Relaxed crystal structures

K5TlBi4S10 (R-3m), relaxed in r2SCAN+rVV10:
{"group": "R-3m", "cell": {"a": 4.082, "c": 109.903}, "sites": [["Tl", "3a", 0, 0, 0], ["K", "3b", 0, 0, 0.5], ["K", "6c", 0, 0, 0.0995], ["K", "6c", 0, 0, 0.3009], ["Bi", "6c", 0, 0, 0.2002], ["Bi", "6c", 0, 0, 0.3993], ["S", "6c", 0, 0, 0.0516], ["S", "6c", 0, 0, 0.1475], ["S", "6c", 0, 0, 0.253], ["S", "6c", 0, 0, 0.3465], ["S", "6c", 0, 0, 0.452]]}

K5Bi4SbSe2S8 (R-3m), relaxed in r2SCAN+rVV10:
{"group": "R-3m", "cell": {"a": 4.118, "c": 111.086}, "sites": [["Sb", "3a", 0, 0, 0], ["K", "3b", 0, 0, 0.5], ["K", "6c", 0, 0, 0.1007], ["K", "6c", 0, 0, 0.2986], ["Bi", "6c", 0, 0, 0.1996], ["Bi", "6c", 0, 0, 0.4011], ["S", "6c", 0, 0, 0.0536], ["S", "6c", 0, 0, 0.1478], ["S", "6c", 0, 0, 0.2515], ["Se", "6c", 0, 0, 0.348], ["S", "6c", 0, 0, 0.4529]]}

K5Bi4SbS10 (R-3m), relaxed in r2SCAN+rVV10:
{"group": "R-3m", "cell": {"a": 4.088, "c": 110.138}, "sites": [["Sb", "3a", 0, 0, 0], ["K", "3b", 0, 0, 0.5], ["K", "6c", 0, 0, 0.0997], ["K", "6c", 0, 0, 0.3005], ["Bi", "6c", 0, 0, 0.2001], ["Bi", "6c", 0, 0, 0.3996], ["S", "6c", 0, 0, 0.0519], ["S", "6c", 0, 0, 0.1476], ["S", "6c", 0, 0, 0.2527], ["S", "6c", 0, 0, 0.347], ["S", "6c", 0, 0, 0.4522]]}

K5TlBi4Se2S8 (R-3m), relaxed in r2SCAN+rVV10:
{"group": "R-3m", "cell": {"a": 4.115, "c": 110.909}, "sites": [["Tl", "3a", 0, 0, 0], ["K", "3b", 0, 0, 0.5], ["K", "6c", 0, 0, 0.1006], ["K", "6c", 0, 0, 0.2989], ["Bi", "6c", 0, 0, 0.1997], ["Bi", "6c", 0, 0, 0.4009], ["S", "6c", 0, 0, 0.0534], ["S", "6c", 0, 0, 0.1478], ["S", "6c", 0, 0, 0.2516], ["Se", "6c", 0, 0, 0.3475], ["S", "6c", 0, 0, 0.4528]]}

K5Bi4InSe2S8 (R-3m), relaxed in r2SCAN+rVV10:
{"group": "R-3m", "cell": {"a": 4.094, "c": 110.817}, "sites": [["In", "3a", 0, 0, 0], ["K", "3b", 0, 0, 0.5], ["K", "6c", 0, 0, 0.1002], ["K", "6c", 0, 0, 0.2996], ["Bi", "6c", 0, 0, 0.1999], ["Bi", "6c", 0, 0, 0.4003], ["S", "6c", 0, 0, 0.0528], ["S", "6c", 0, 0, 0.1477], ["S", "6c", 0, 0, 0.2521], ["Se", "6c", 0, 0, 0.3468], ["S", "6c", 0, 0, 0.4525]]}

K5Bi4InTeS9 (R3m), relaxed in r2SCAN+rVV10:
{"group": "R3m", "cell": {"a": 4.109, "c": 111.216}, "sites": [["In", "3a", 0, 0, 0.0011], ["S", "3a", 0, 0, 0.0579], ["K", "3a", 0, 0, 0.1052], ["S", "3a", 0, 0, 0.1522], ["Bi", "3a", 0, 0, 0.2041], ["S", "3a", 0, 0, 0.2559], ["K", "3a", 0, 0, 0.3031], ["Te", "3a", 0, 0, 0.3498], ["Bi", "3a", 0, 0, 0.4054], ["S", "3a", 0, 0, 0.4572], ["K", "3a", 0, 0, 0.5045], ["S", "3a", 0, 0, 0.5515], ["Bi", "3a", 0, 0, 0.6034], ["S", "3a", 0, 0, 0.6554], ["K", "3a", 0, 0, 0.7058], ["S", "3a", 0, 0, 0.7529], ["Bi", "3a", 0, 0, 0.8048], ["S", "3a", 0, 0, 0.8566], ["K", "3a", 0, 0, 0.9038], ["S", "3a", 0, 0, 0.9508]]}

K5Bi4RhSe2S8 (R-3m), relaxed in r2SCAN+rVV10:
{"group": "R-3m", "cell": {"a": 4.041, "c": 109.344}, "sites": [["Rh", "3a", 0, 0, 0], ["K", "3b", 0, 0, 0.5], ["K", "6c", 0, 0, 0.0986], ["K", "6c", 0, 0, 0.3028], ["Bi", "6c", 0, 0, 0.2007], ["Bi", "6c", 0, 0, 0.3979], ["S", "6c", 0, 0, 0.0499], ["S", "6c", 0, 0, 0.1473], ["S", "6c", 0, 0, 0.2541], ["Se", "6c", 0, 0, 0.3436], ["S", "6c", 0, 0, 0.4513]]}
